Relaxed structures: amorphous SiO2/HfO2 with an oxide layer of 75% In and 25% Sc

Each slab has the added oxide between SiO2 below and HfO2 above. Learned potentials melted, quenched and relaxed it. DFT then relaxed only its middle, for up to 12 steps.

A slab (Hf24In6O108Sc2Si24), relaxed in r2SCAN:
164
Lattice="10.5 0 0 0 10.5 0 0 0 29" pbc="T T F"
O 0.985 2.749 5.255
O 1.237 5.369 5.382
O 4.037 5.784 5.453
O 2.121 0.061 5.629
O 10.129 0.573 5.63
O 2.299 7.861 5.607
O 9.185 4.072 5.838
O 6.572 4.59 5.941
Si 2.515 6.272 5.93
O 8.583 8.67 5.934
Si 1.067 1.28 5.964
O 7.373 2.01 6.017
Si 0.334 4.105 5.952
O 6.233 7.219 6.001
Si 5.492 5.781 6.267
Si 7.741 3.559 6.469
Si 1.964 9.177 6.504
Si 9.562 9.841 6.542
O 6.373 9.893 6.474
Si 7.108 8.425 6.633
Si 7.122 0.737 7.032
O 0.416 9.106 7.054
O 1.441 1.63 7.533
O 2.531 6.176 7.547
O 8.574 0.166 7.559
O 0.587 4.054 7.553
O 5.068 5.57 7.827
O 2.905 9.26 7.83
O 7.752 3.458 8.124
O 3.155 3.699 8.098
O 7.347 8.009 8.193
O 6.284 1.317 8.289
Si 1.657 3.068 8.269
Si 3.575 5.255 8.382
Si 6.744 2.64 9.092
O 3.439 1.017 9.278
Si 2.726 10.081 9.26
Si 8.101 7.804 9.634
O 5.48 3.439 9.666
O 1.139 10.151 9.659
O 1.254 2.822 9.805
O 9.38 8.794 9.758
O 3.399 5.748 9.894
O 8.576 6.266 9.965
O 7.574 2.064 10.372
O 3.426 9.263 10.521
Si 0.003 9.573 10.643
In 4.16 2.285 10.68
O 7.045 8.209 10.799
O 0.063 4.75 11.031
Si 1.098 3.524 11.24
Si 9.07 5.437 11.298
O 9.802 0.305 11.493
O 2.799 3.856 11.506
Si 3.318 5.468 11.466
O 8.026 4.254 11.675
Si 7.393 2.788 11.795
O 0.637 8.646 11.783
Si 3.922 9.894 11.915
O 5.544 10.002 11.942
O 4.777 5.67 12.094
O 3.432 0.937 12.247
Si 6.662 8.85 12.212
O 5.818 2.718 12.301
O 2.198 6.183 12.303
O 0.808 2.591 12.481
O 9.286 6.417 12.543
Si 8.96 0.42 12.851
O 8.129 1.83 12.905
Sc 0.591 7.095 12.864
O 7.941 9.597 12.93
O 3.48 8.94 13.145
O 6.022 7.756 13.216
Si 5.386 6.27 13.474
Sc 2.11 1.791 13.728
O 6.61 5.314 13.905
In 5.583 2.033 14.213
O 9.654 0.327 14.334
Si 2.647 8.954 14.514
O 4.245 6.221 14.642
O 1.587 7.722 14.599
O 1.915 10.398 14.606
O 6.285 0.235 14.877
O 3.646 2.39 14.935
O 0.895 2.225 15.295
O 0.942 5.056 15.341
In 8.191 9.892 15.48
Hf 2.522 6.161 15.725
In 6.839 5.076 15.832
O 3.521 8.679 15.86
O 5.854 3.184 15.992
O 8.494 3.829 16.175
O 7.013 8.347 16.199
Hf 0.71 0.408 16.251
Hf 10.439 3.628 16.334
O 10.108 9.099 16.332
In 5.258 9.618 16.294
Hf 3.869 2.72 17.018
O 3.196 4.718 17.024
O 2.456 1.085 17.178
O 7.8 0.46 17.374
O 5.089 0.94 17.403
O 10.032 1.636 17.36
In 7.228 2.486 17.475
O 6.188 6.042 17.524
O 1.773 6.852 17.516
O 9.087 6.621 17.68
Hf 0.141 8.023 17.983
Hf 7.325 7.735 18.093
O 0.218 4.351 18.218
O 0.841 9.942 18.395
O 5.279 3.279 18.488
O 5.758 8.956 18.574
O 2.52 3.108 18.786
O 7.738 3.972 18.919
Hf 2.17 5.173 18.889
O 8.879 8.9 18.867
Hf 9.235 0.388 18.962
Hf 2.034 1.15 19.137
Hf 5.683 0.289 19.227
Hf 5.762 5.015 19.25
Hf 9.212 5.272 19.233
O 3.938 5.911 19.588
O 7.441 1.178 19.727
O 0.433 6.506 19.7
O 3.909 0.965 19.809
O 0.217 1.508 19.845
O 7.386 6.436 19.761
O 2.147 5.199 21.389
O 5.656 5.204 21.385
O 9.153 5.204 21.391
O 2.149 10.447 21.387
O 5.658 10.451 21.385
O 9.159 10.45 21.38
O 2.151 2.471 21.587
O 5.654 2.475 21.577
O 9.152 2.478 21.578
O 2.161 7.724 21.584
O 5.661 7.727 21.575
O 9.164 7.725 21.583
Hf 0.4 1.357 21.87
Hf 3.904 1.36 21.872
Hf 7.405 1.359 21.866
Hf 0.41 6.608 21.877
Hf 3.91 6.611 21.87
Hf 7.41 6.611 21.871
Hf 2.152 3.943 22.972
Hf 5.655 3.945 22.966
Hf 9.153 3.943 22.972
Hf 2.162 9.193 22.972
Hf 5.663 9.193 22.967
Hf 9.163 9.196 22.968
O 0.404 5.232 23.349
O 3.903 5.235 23.338
O 7.401 5.236 23.344
O 0.405 10.482 23.341
O 3.907 10.484 23.34
O 7.414 10.484 23.335
O 0.398 2.791 23.399
O 3.906 2.795 23.397
O 7.402 2.794 23.395
O 0.415 8.04 23.404
O 3.917 8.043 23.399
O 7.41 8.043 23.396

A slab (Hf24In6O108Sc2Si24), relaxed in r2SCAN:
164
Lattice="10.5 0 0 0 10.5 0 0 0 29" pbc="T T F"
O 5.09 1.649 5.317
O 2.459 2.173 5.332
O 3.092 10.142 5.3
O 7.808 2.2 5.582
O 2.63 7.328 5.606
Si 3.602 1.123 5.802
O 6.095 4.151 5.843
O 10.441 2.784 5.897
Si 6.279 2.517 6.034
O 2.141 4.635 5.99
O 9.418 0.23 6.06
O 0.182 6.115 6.052
Si 3.26 8.761 6.15
Si 1.507 3.139 6.229
Si 9.194 1.832 6.358
Si 1.749 6.162 6.383
O 4.846 8.746 6.373
O 8.343 5.433 6.489
O 9.32 8.074 6.617
Si 6.777 5.261 6.834
O 6.265 6.781 6.789
O 7.219 9.412 6.912
Si 9.443 6.507 6.988
Si 8.832 9.543 7.013
Si 6.088 8.315 7.279
O 3.617 1.126 7.433
O 6.202 2.205 7.633
O 2.619 8.9 7.628
O 1.699 2.822 7.824
O 8.988 1.961 7.983
O 1.749 6.509 7.99
O 6.53 4.688 8.334
Si 3.077 2.262 8.46
O 9.324 9.931 8.512
O 4.138 3.494 8.56
O 9.465 6.393 8.62
Si 5.746 3.326 8.711
Si 2.61 7.685 8.702
O 5.972 8.357 8.912
O 3.969 6.852 9.016
Si 9.319 0.888 9.21
Si 5.381 7.154 9.835
O 2.598 2.029 10.02
O 1.717 8.11 10.003
O 7.934 0.808 10.072
O 0.158 0.905 10.088
In 0.361 6.276 10.057
O 6.8 6.352 10.145
O 5.963 3.147 10.315
O 1.248 4.486 10.257
O 7.944 8.606 10.814
Si 2.163 3.391 10.935
Sc 1.602 10.281 10.969
Si 7.906 7.041 11.135
Si 7.623 10.183 11.186
O 3.609 4.025 11.303
O 4.842 7.153 11.38
O 9.324 6.374 11.506
O 6.052 10.238 11.539
Si 5.065 3.431 11.648
O 3.459 10.483 11.584
Si 4.799 0.39 12.348
O 1.516 2.872 12.342
O 8.613 0.005 12.389
O 5.003 2.04 12.451
O 5.618 4.691 12.576
Si 5.538 6.337 12.611
O 7.173 6.716 12.641
O 1.026 9.887 12.783
O 10.488 4.786 13.616
Si 0.699 3.341 13.655
O 9.938 2.247 13.786
O 4.94 10.397 13.901
Hf 8.792 5.818 14.028
O 4.918 6.909 13.951
In 8.374 9.756 14.169
O 9.049 7.766 14.308
Si 1.248 9.416 14.27
O 7.857 3.935 14.42
O 7.494 1.325 14.524
O 1.291 7.844 14.564
Si 8.581 2.494 14.683
O 1.613 2.985 15.004
O 10.262 9.884 15.187
O 2.194 10.248 15.296
O 4.872 2.711 15.448
Hf 5.638 0.848 15.523
O 6.982 6.266 15.523
In 6.035 4.419 15.597
Hf 5.575 7.81 15.599
O 6.876 9.418 15.615
In 0.596 1.285 15.783
O 9.517 5.889 15.986
Hf 10.367 7.663 15.955
O 9.249 2.381 16.175
O 4.143 5.169 16.341
O 3.779 7.876 16.387
Hf 3.212 3.426 16.672
O 4.49 10.489 16.867
O 6.942 1.055 17.192
O 7.237 4.288 17.441
O 1.4 7.883 17.352
Hf 2.832 9.628 17.384
O 1.7 1.055 17.512
O 1.895 4.723 17.498
O 6.495 7.778 17.542
O 9.091 8.261 17.501
Hf 8.046 6.218 17.766
Hf 3.028 6.435 17.77
Hf 7.665 9.75 17.807
Hf 8.168 2.426 18.094
O 4.252 3.052 18.199
O 9.167 0.485 18.452
O 9.944 2.932 18.782
O 9.74 6.022 18.783
O 3.747 8.468 18.792
O 4.562 5.991 18.961
Hf 0.557 1.178 19.237
Sc 0.717 4.473 19.224
In 0.359 7.819 19.243
In 5.577 4.172 19.261
Hf 5.524 7.787 19.352
O 1.379 9.744 19.443
O 7.057 6.245 19.592
O 1.841 6.271 19.62
O 6.893 9.418 19.564
O 7.101 2.787 19.701
O 1.74 2.71 19.752
O 0.524 0.95 21.339
O 0.52 4.446 21.339
O 0.522 7.947 21.341
O 5.774 0.945 21.351
O 5.77 4.44 21.352
O 5.771 7.936 21.352
O 3.054 0.945 21.535
O 8.302 0.943 21.544
O 3.05 4.449 21.537
O 3.051 7.947 21.537
O 8.3 7.942 21.547
O 8.296 4.44 21.552
Hf 1.936 2.696 21.818
Hf 7.185 2.69 21.839
Hf 1.935 6.197 21.82
Hf 7.185 6.191 21.839
Hf 1.936 9.697 21.82
Hf 7.188 9.692 21.834
Hf 4.52 0.943 22.931
Hf 9.777 0.944 22.93
Hf 4.518 4.444 22.933
Hf 9.777 4.441 22.931
Hf 4.519 7.943 22.933
Hf 9.775 7.943 22.93
O 0.572 2.696 23.296
O 3.373 2.696 23.347
O 5.815 2.69 23.311
O 0.571 6.194 23.297
O 5.816 6.189 23.311
O 0.571 9.699 23.295
O 5.815 9.693 23.302
O 8.63 2.69 23.364
O 3.373 6.197 23.352
O 8.631 6.194 23.361
O 3.372 9.695 23.355
O 8.629 9.694 23.361

A slab (Hf24In6O108Sc2Si24), relaxed in r2SCAN:
164
Lattice="10.5 0 0 0 10.5 0 0 0 29" pbc="T T F"
O 4.387 8.602 5.309
O 2.157 7.042 5.449
O 7.006 9.18 5.474
O 1.742 9.541 5.527
O 4.971 0.527 5.719
O 9.665 8.575 5.736
Si 2.89 8.423 5.884
Si 5.517 9.542 6.025
O 10.315 5.756 6.128
O 5.868 2.868 6.163
O 2.182 4.626 6.188
O 7.888 6.806 6.232
O 10.125 0.453 6.256
O 8.047 4.34 6.333
Si 8.16 8.385 6.307
Si 0.329 9.527 6.346
Si 1.388 6 6.426
O 3.144 2.26 6.471
Si 4.702 1.822 6.63
O 0.4 2.81 6.647
Si 8.85 5.644 6.797
Si 1.938 3.24 6.951
Si 7.188 3.207 7.055
Si 9.874 1.693 7.228
O 8.286 2.009 7.21
O 3.113 8.473 7.501
O 5.635 9.435 7.639
O 8.072 8.752 7.902
O 0.643 9.047 7.884
O 1.496 6.551 7.957
O 4.987 1.571 8.223
O 8.966 5.626 8.42
Si 1.843 8.073 8.425
O 1.97 3.516 8.536
O 6.578 3.609 8.525
O 10.328 1.296 8.713
Si 6.776 9.222 8.765
Si 5.446 2.745 9.286
O 4.359 3.929 9.568
O 9.952 3.595 9.741
O 6.24 7.984 9.671
O 7.039 10.462 9.736
Si 2.825 3.547 9.894
Si 9.252 5.032 9.888
O 2.069 8.282 9.966
Si 10.048 2.053 10.164
O 2.977 2.002 10.42
O 7.838 4.916 10.646
O 5.862 2.039 10.664
O 10.353 5.952 10.698
O 2.207 4.648 10.91
In 6.675 6.515 10.893
Si 6.119 0.459 11.004
O 8.735 1.778 11.079
O 4.76 10.156 11.186
O 0.691 1.749 11.264
In 3.561 8.546 11.332
Si 2.19 1.242 11.625
Si 1.15 5.645 11.647
O 2.016 10.117 11.843
O 4.869 6.948 11.973
O 1.759 7.084 12.146
In 0.441 8.711 12.091
O 8.957 8.324 12.31
O 7.03 0.414 12.356
Si 8.323 1.355 12.599
O 4.838 3.848 12.854
O 7.598 6.15 12.903
O 2.895 1.812 12.969
O 0.652 4.897 13.001
O 9.596 0.643 13.338
Si 7.97 7.681 13.425
Si 5.161 7.406 13.547
O 6.474 8.367 13.452
In 6.677 4.383 13.594
O 7.823 2.543 13.65
Si 3.782 2.995 13.713
O 3.849 8.316 13.901
O 0.739 8.909 14.241
O 2.564 3.808 14.452
Si 1.309 4.823 14.492
O 5.371 6.172 14.565
O 4.626 2.288 14.914
O 1.893 6.275 14.934
O 8.495 7.747 14.938
Hf 2.31 8.085 15.144
Hf 10.119 10.367 15.092
O 0.15 4.448 15.531
O 8.165 10.488 15.631
O 7.212 4.254 15.677
In 7.44 1.959 15.788
O 1.342 0.429 16.082
In 3.343 1.294 16.132
Sc 5.591 5.422 16.463
O 4.475 10.109 16.462
Sc 9.1 4.764 16.607
Hf 8.063 8.461 16.795
O 3.768 4.985 16.926
O 9.955 9.271 16.898
O 9.134 2.592 17.063
O 2.271 8.218 17.141
O 6.361 7.155 17.314
O 6.173 1.745 17.424
O 9.235 6.809 17.408
O 2.843 2.512 17.744
Hf 0.999 9.915 17.949
O 7.148 9.584 18.153
Hf 5.287 10.207 18.228
O 6.347 4.78 18.396
Hf 2.892 4.625 18.611
O 9.74 4.66 18.551
O 2.896 10.221 18.61
Hf 9.858 2.688 18.902
O 1.528 6.147 18.92
O 0.608 1.026 19
Hf 6.117 2.841 19.04
Hf 2.823 7.775 19.05
O 4.104 6.226 19.232
Hf 9.932 6.514 19.243
Hf 6.173 6.656 19.269
O 4.799 1.204 19.498
Hf 2.75 1.583 19.478
O 0.88 8.532 19.545
O 4.756 8.581 19.513
O 1.294 3.368 19.64
O 8.018 2.872 19.706
O 4.279 3.57 19.698
O 8.059 7.155 19.76
O 2.781 5.039 21.273
O 6.282 5.036 21.272
O 9.78 5.039 21.271
O 2.787 10.285 21.268
O 6.282 10.288 21.27
O 9.788 10.29 21.267
O 2.784 2.511 21.459
O 6.279 2.51 21.463
O 9.781 2.513 21.465
O 2.781 7.76 21.469
O 6.286 7.758 21.46
O 9.778 7.762 21.466
Hf 1.032 3.628 21.751
Hf 4.53 3.63 21.753
Hf 8.03 3.628 21.754
Hf 1.031 8.876 21.751
Hf 4.534 8.876 21.752
Hf 8.031 8.878 21.751
Hf 2.784 1.04 22.85
Hf 6.28 1.043 22.854
Hf 9.783 1.041 22.852
Hf 2.778 6.29 22.858
Hf 6.282 6.292 22.855
Hf 9.777 6.291 22.857
O 1.029 4.995 23.227
O 4.528 4.998 23.228
O 8.029 4.998 23.227
O 1.036 10.245 23.223
O 4.535 10.248 23.225
O 8.035 10.251 23.219
O 1.035 2.187 23.275
O 4.529 2.191 23.281
O 8.029 2.191 23.281
O 1.025 7.437 23.281
O 4.534 7.439 23.279
O 8.027 7.443 23.286

A slab (Hf24In6O108Sc2Si24), relaxed in r2SCAN:
164
Lattice="10.5 0 0 0 10.5 0 0 0 29" pbc="T T F"
O 1.002 2.716 5.339
O 2.104 0.169 5.402
O 2.278 7.878 5.361
O 9.487 4.816 5.456
O 1.642 5.239 5.468
O 3.65 2.209 5.604
O 10.461 9.365 5.663
Si 0.465 4.179 5.881
Si 1.547 9.244 5.943
Si 2.14 1.703 5.954
O 4.192 6.049 6.046
O 9.032 7.354 6.047
O 7.857 9.764 6.01
O 6.905 5.936 6.104
Si 2.596 6.413 6.066
O 5.622 3.816 6.203
Si 8.516 5.862 6.317
O 6.033 1.217 6.376
Si 9.152 8.893 6.475
Si 4.952 2.414 6.552
Si 5.515 5.344 6.719
Si 6.982 0.121 7.078
O 0.287 3.91 7.471
O 1.738 9.137 7.546
O 2.01 1.713 7.59
O 2.138 6.531 7.621
O 8.753 5.523 7.881
O 6.092 9.52 7.908
O 8.085 0.843 8.061
O 4.447 2.524 8.102
O 9.304 9.105 8.11
O 5.449 5.414 8.355
Si 2.284 7.912 8.443
O 3.814 0.083 8.47
Si 3.244 1.565 8.632
Si 9.769 4.477 8.571
O 3.886 8.082 8.692
Si 4.805 9.402 8.879
O 8.828 3.232 9.023
Si 8.781 10.261 9.081
O 9.924 0.676 9.721
O 0.053 5.26 9.799
O 1.563 7.91 9.861
Si 9.567 2.219 10.022
O 0.565 2.763 9.989
Si 5.762 5.416 9.957
O 2.982 2.037 10.158
O 7.258 5.868 10.341
O 7.945 9.77 10.375
O 5.207 9.188 10.455
O 4.729 6.497 10.594
O 5.408 4.021 10.751
Si 1.744 2.554 11.043
O 8.796 2.42 11.424
Si 0.52 5.175 11.352
Si 4.826 7.882 11.406
Si 1.799 7.915 11.456
O 1.678 4.046 11.718
O 1.096 6.548 11.96
O 3.314 8.093 11.966
O 1.065 9.215 12.014
Si 8.264 9.637 11.964
O 1.386 1.387 12.09
O 9.587 4.891 12.164
O 5.606 1.884 12.34
Si 5.615 3.474 12.276
In 7.628 6.371 12.27
O 9.506 0.149 12.435
O 8.668 8.149 12.369
Si 8.718 3.545 12.572
O 5.894 7.692 12.609
Si 0.633 0.082 12.673
O 7.184 4.105 12.698
O 7.167 10.2 13.04
O 4.627 4.092 13.394
O 9.353 2.947 13.903
In 5.466 0.817 14.097
O 0.71 0.163 14.257
In 6.997 8.518 14.377
Sc 8.877 0.84 14.451
O 7.665 6.553 14.457
O 3.787 1.577 15.05
O 7.12 1.657 15.029
Sc 3.616 3.585 14.982
O 1.676 3.004 15.106
O 10.351 5.579 15.302
O 5.459 9.466 15.344
O 8.523 9.597 15.4
Hf 10.346 3.516 15.729
Hf 1.788 0.904 15.851
O 9.948 1.59 16.048
O 2.793 9.685 16.034
O 3.464 5.414 16.083
Hf 8.471 6.127 16.203
O 8.455 4.162 16.543
In 1.518 5.991 16.469
In 7.21 2.55 16.835
O 5.396 3.605 17.073
O 9.625 7.483 17.105
Hf 4.344 9.414 17.051
O 6.669 6.578 17.249
In 9.286 9.99 17.254
O 0.793 4.205 17.461
O 0.74 10.489 17.52
O 2.603 1.679 17.57
Hf 4.824 5.561 17.692
O 5.295 0.582 17.795
O 4.137 7.531 17.944
O 8.052 1.082 18.031
O 1.527 7.283 18.052
Hf 4.295 2.392 18.492
O 3.436 4.394 18.669
Hf 10.092 7.382 19.045
O 8.382 8.978 18.953
O 3.201 9.715 18.968
Hf 1.667 0.617 19.227
Hf 6.759 0.316 19.315
Hf 1.555 3.859 19.318
O 8.549 6.224 19.317
Hf 6.95 7.309 19.256
Hf 2.689 7.926 19.47
O 5.548 5.885 19.631
O 0.437 2.194 19.728
O 5.833 9.065 19.735
O 5.841 2.063 19.766
O 0.669 5.68 19.826
O 0.77 9.03 19.808
O 2.983 2.154 19.911
O 1.788 0.425 21.424
O 7.035 0.421 21.412
O 1.792 3.922 21.431
O 7.038 3.928 21.415
O 1.789 7.418 21.424
O 7.037 7.419 21.419
O 4.509 0.413 21.612
O 9.764 0.423 21.614
O 4.514 3.916 21.621
O 9.765 3.92 21.618
O 4.512 7.414 21.619
O 9.763 7.421 21.612
Hf 0.382 2.171 21.913
Hf 5.625 2.165 21.896
Hf 0.383 5.671 21.909
Hf 5.631 5.666 21.906
Hf 0.38 9.171 21.904
Hf 5.626 9.166 21.901
Hf 3.044 0.413 23.009
Hf 8.291 0.42 22.998
Hf 3.047 3.913 23.014
Hf 8.292 3.92 23.001
Hf 3.044 7.412 23.009
Hf 8.295 7.42 23.001
O 1.752 2.165 23.387
O 4.196 2.16 23.431
O 7 2.172 23.364
O 9.44 2.169 23.433
O 1.752 5.672 23.386
O 4.196 5.662 23.436
O 7.002 5.671 23.38
O 9.442 5.672 23.427
O 1.753 9.17 23.375
O 4.195 9.162 23.434
O 7 9.176 23.37
O 9.441 9.17 23.427

A slab (Hf24In6O108Sc2Si24), relaxed in r2SCAN:
164
Lattice="10.5 0 0 0 10.5 0 0 0 29" pbc="T T F"
O 3.56 4.599 5.241
O 1.228 3.155 5.444
O 6.222 5.467 5.495
O 5.62 2.829 5.567
O 1.014 5.761 5.594
O 0.452 0.403 5.838
Si 5.069 4.354 5.887
Si 2.032 4.522 5.893
O 8.871 6.285 5.909
O 6.392 0.08 5.952
O 6.923 8.059 6.016
O 0.21 8.219 6.099
Si 7.275 6.494 6.25
Si 0.953 1.858 6.405
Si 10.4 6.647 6.395
Si 6.131 1.59 6.519
Si 7.186 9.444 6.831
Si 10.399 9.663 6.771
O 8.786 9.761 6.941
O 2.431 1.623 7.014
O 7.603 1.926 7.078
O 10.278 2.245 7.459
O 4.848 4.446 7.494
O 2.263 4.556 7.505
O 5.017 1.381 7.673
O 8.531 4.134 7.834
O 7.056 6.276 7.842
Si 8.781 2.547 7.966
O 0.083 6.417 8.005
Si 3.51 1.493 8.206
O 0.661 9.747 8.217
O 6.623 9.384 8.366
Si 3.548 4.322 8.463
Si 7.683 5.137 8.772
O 3.064 0.186 9.016
O 3.448 2.837 9.111
Si 1.748 9.869 9.341
O 8.789 1.758 9.352
Si 10.127 6.588 9.542
O 3.699 5.415 9.657
O 8.683 5.954 9.753
O 6.861 4.276 9.926
O 2.348 8.488 9.901
O 9.994 8.143 10.018
Si 6.36 9.442 9.993
O 6.681 0.491 10.332
O 0.688 5.616 10.304
O 4.817 9.134 10.369
O 0.834 0.009 10.491
Si 8.106 1.153 10.681
O 7.185 8.453 10.991
Si 10.194 9.438 10.973
Si 3.468 8.682 11.08
Si 3.641 5.709 11.247
O 8.987 10.43 11.299
Si 6.874 3.601 11.487
O 8.031 2.436 11.629
O 5.498 2.75 11.62
O 0.597 3.129 11.7
Si 0.813 4.761 11.667
O 3.462 7.215 11.708
O 2.448 4.784 11.899
O 4.82 5.137 12.157
O 0.463 8.787 12.256
O 2.964 9.695 12.265
Sc 4.027 3.295 12.702
O 7.294 4.575 12.748
Si 7.213 8.353 12.666
O 10.429 5.511 12.765
O 0.904 0.692 13.081
Si 0.789 2.298 13.101
Si 1.562 9.71 13.117
O 6.006 7.407 13.172
O 8.617 7.807 13.238
O 6.864 9.841 13.247
O 2.223 2.75 13.756
O 10.012 2.729 14.003
Hf 5.755 5.665 14.028
In 10.491 7.465 13.986
In 9.021 4.725 14.208
O 4.898 3.64 14.382
O 1.471 8.896 14.485
O 7.3 1.79 15.052
O 7.384 5.623 15.181
In 6.767 10.158 15.187
O 0.059 5.908 15.292
O 4.48 6.024 15.512
Hf 9.247 1.897 15.737
In 2.538 2.443 15.809
Sc 5.747 2.619 15.866
O 4.263 1.227 15.972
O 0.748 1.303 16.078
O 8.59 10.437 16.236
O 9.003 3.796 16.295
O 2.553 4.172 17.019
O 6.045 9.769 17.111
In 7.72 5.385 17.242
In 0.788 5.588 17.201
O 5.786 4.074 17.274
Hf 4.271 5.602 17.386
O 2.536 6.741 17.694
O 6.029 6.669 17.712
O 6.157 1.606 17.843
O 9.395 1.705 17.834
O 9.446 6.527 17.776
O 2.608 1.71 17.888
Hf 4.316 0.376 17.988
Hf 0.796 0.515 17.967
Hf 7.813 0.239 18.119
O 2.322 9.706 18.087
O 9.947 9.65 18.47
O 0.63 4.155 18.896
O 7.789 4.113 19.023
Hf 5.959 3.083 19.213
Hf 2.458 3.175 19.216
O 4.177 4.176 19.205
Hf 6.036 7.927 19.242
Hf 2.661 8.037 19.219
O 4.487 9.279 19.198
Hf 9.436 3.048 19.332
Hf 9.399 7.877 19.261
O 7.626 9.195 19.283
O 4.357 1.609 19.69
O 0.758 1.651 19.71
O 4.262 6.826 19.717
O 0.802 7.238 19.743
O 7.806 1.613 19.779
O 7.731 6.792 19.825
O 2.513 2.816 21.381
O 6.016 2.82 21.378
O 9.507 2.823 21.382
O 2.529 8.066 21.374
O 6.022 8.069 21.374
O 9.515 8.07 21.381
O 2.518 0.29 21.57
O 6.022 0.294 21.569
O 9.52 0.293 21.573
O 2.521 5.538 21.574
O 6.021 5.541 21.576
O 9.521 5.544 21.584
Hf 0.769 1.406 21.863
Hf 4.27 1.408 21.859
Hf 7.769 1.412 21.861
Hf 0.774 6.654 21.864
Hf 4.273 6.657 21.86
Hf 7.77 6.66 21.866
Hf 2.519 4.07 22.966
Hf 6.018 4.07 22.966
Hf 9.517 4.071 22.971
Hf 2.524 9.319 22.959
Hf 6.022 9.322 22.959
Hf 9.521 9.323 22.964
O 0.763 2.774 23.337
O 4.268 2.776 23.334
O 7.762 2.778 23.339
O 0.778 8.025 23.331
O 4.277 8.027 23.332
O 7.767 8.029 23.338
O 0.773 5.216 23.396
O 4.267 5.22 23.392
O 7.768 5.221 23.396
O 0.771 10.465 23.39
O 4.271 10.469 23.384
O 7.773 10.472 23.387

A slab (Hf24In6O108Sc2Si24), relaxed in r2SCAN:
164
Lattice="10.5 0 0 0 10.5 0 0 0 29" pbc="T T F"
O 8.038 7.598 5.303
O 9.515 9.741 5.325
O 1.297 8.131 5.388
O 1.614 5.299 5.505
O 1.598 0.231 5.552
O 8.597 4.931 5.688
O 2.584 2.646 5.802
O 6.602 9.758 5.781
Si 8.099 9.102 5.932
Si 0.568 9.525 5.886
Si 1.216 6.733 6.229
O 4.185 0.449 6.263
O 0.085 3.268 6.3
Si 1.607 3.85 6.31
Si 8.619 6.443 6.266
Si 2.69 1.112 6.385
O 10.165 6.702 6.668
Si 9.147 3.828 6.764
O 7.977 2.748 6.93
Si 5.559 10.349 6.921
O 8.351 9.051 7.544
O 0.426 9.484 7.512
O 7.773 6.522 7.639
O 2.138 6.81 7.564
O 6.371 1.012 7.668
O 2.039 4.202 7.828
O 2.243 1.185 7.954
O 9.152 0.88 8.13
Si 7.746 1.691 8.125
O 5.19 9.317 8.153
O 9.245 4.48 8.272
Si 9.56 9.828 8.3
Si 2.451 5.575 8.576
Si 8.066 5.465 8.82
O 4.051 5.562 8.822
O 6.657 4.666 8.899
Si 1.907 1.195 9.5
O 7.496 2.194 9.611
Si 5.45 5.623 9.646
Si 4.912 8.654 9.627
O 5.744 7.238 9.654
O 0.935 0.002 9.819
O 9.366 9.25 9.82
O 1.603 5.657 9.92
O 3.332 8.463 9.962
O 1.448 2.649 10.078
O 8.506 6.044 10.281
O 5.607 9.675 10.699
O 3.027 1.077 10.876
In 1.626 8.983 10.956
Si 7.795 1.94 11.153
O 5.459 5.101 11.154
O 9.156 2.769 11.435
Si 1.251 5.851 11.447
O 0.141 7.083 11.424
Si 9.033 9.606 11.372
O 8.077 0.383 11.534
Si 2.244 2.478 11.514
Si 8.995 6.803 11.608
In 5.02 0.603 11.882
O 6.418 2.279 11.938
O 3.316 3.517 11.924
O 8.318 8.235 11.886
O 0.552 4.559 12.078
O 2.483 6.464 12.248
O 10.39 9.796 12.264
Si 10.256 3.21 12.519
O 1.029 2.151 12.622
Sc 5.165 3.933 12.623
O 2.308 8.951 12.935
O 8.908 5.953 12.982
O 4.716 7.758 13.191
Si 3.12 7.549 13.283
O 4.441 1.554 13.547
O 9.339 3.507 13.819
O 4.202 5.171 13.898
O 6.8 4.804 13.985
Si 8.405 4.832 14.08
In 0.832 10.194 14.115
Hf 5.634 6.723 14.652
O 2.789 7.162 14.831
O 7.371 7.576 14.816
O 2.778 0.116 15.033
Si 3.845 1.402 15.052
O 0.114 1.175 15.304
O 3.186 2.861 15.409
Hf 3.15 4.84 15.506
O 8.943 5.271 15.573
In 9.187 7.425 15.564
O 0.234 8.78 15.749
O 1.229 5.135 15.914
O 5.022 8.24 16.095
In 3.02 8.824 16.149
O 4.942 1.061 16.167
O 4.922 5.571 16.269
Hf 10.26 4.684 17.12
Hf 0.275 1.456 17.156
O 9.285 2.822 17.405
O 9.874 6.86 17.534
O 2.143 7.462 17.562
O 1.799 10.264 17.59
O 1.287 3.193 17.684
O 7.093 6.737 17.717
O 7.034 10.119 17.712
Sc 5.643 1.308 17.944
O 6.289 3.301 17.907
Hf 5.857 8.466 17.897
Hf 0.427 8.641 18.017
Hf 5.63 5.186 18.111
O 9.8 10.489 18.142
O 3.69 4.747 18.472
O 4.488 9.802 18.509
O 4.73 7.021 18.907
O 3.911 1.803 18.986
O 9.37 4.917 19.033
In 8.032 3.286 19.172
Hf 2.856 0.029 19.32
Hf 2.503 3.279 19.261
Hf 2.837 6.668 19.256
Hf 8.403 6.68 19.276
Hf 8.207 10.112 19.331
O 9.507 8.413 19.484
O 7.167 1.409 19.713
O 1.783 8.588 19.75
O 1.478 1.517 19.805
O 1.618 5.104 19.818
O 6.867 5.157 19.812
O 6.97 8.497 19.774
O 2.857 3.289 21.432
O 8.109 3.289 21.436
O 2.86 6.789 21.429
O 8.111 6.788 21.434
O 2.859 10.289 21.43
O 8.11 10.289 21.434
O 0.33 3.29 21.627
O 5.58 3.287 21.626
O 0.331 6.79 21.626
O 5.584 6.788 21.625
O 0.331 10.289 21.623
O 5.582 10.289 21.627
Hf 1.446 1.54 21.913
Hf 6.697 1.539 21.919
Hf 1.445 5.04 21.913
Hf 6.696 5.037 21.917
Hf 1.447 8.539 21.911
Hf 6.698 8.538 21.916
Hf 4.109 3.286 23.017
Hf 9.36 3.288 23.02
Hf 4.11 6.787 23.013
Hf 9.361 6.789 23.019
Hf 4.11 10.287 23.016
Hf 9.362 10.287 23.017
O 0.008 1.537 23.44
O 2.814 1.54 23.388
O 5.256 1.538 23.443
O 8.066 1.541 23.394
O 0.007 5.039 23.441
O 2.813 5.043 23.387
O 5.255 5.037 23.439
O 8.064 5.04 23.392
O 0.008 8.539 23.439
O 2.815 8.542 23.386
O 5.256 8.537 23.439
O 8.065 8.541 23.392
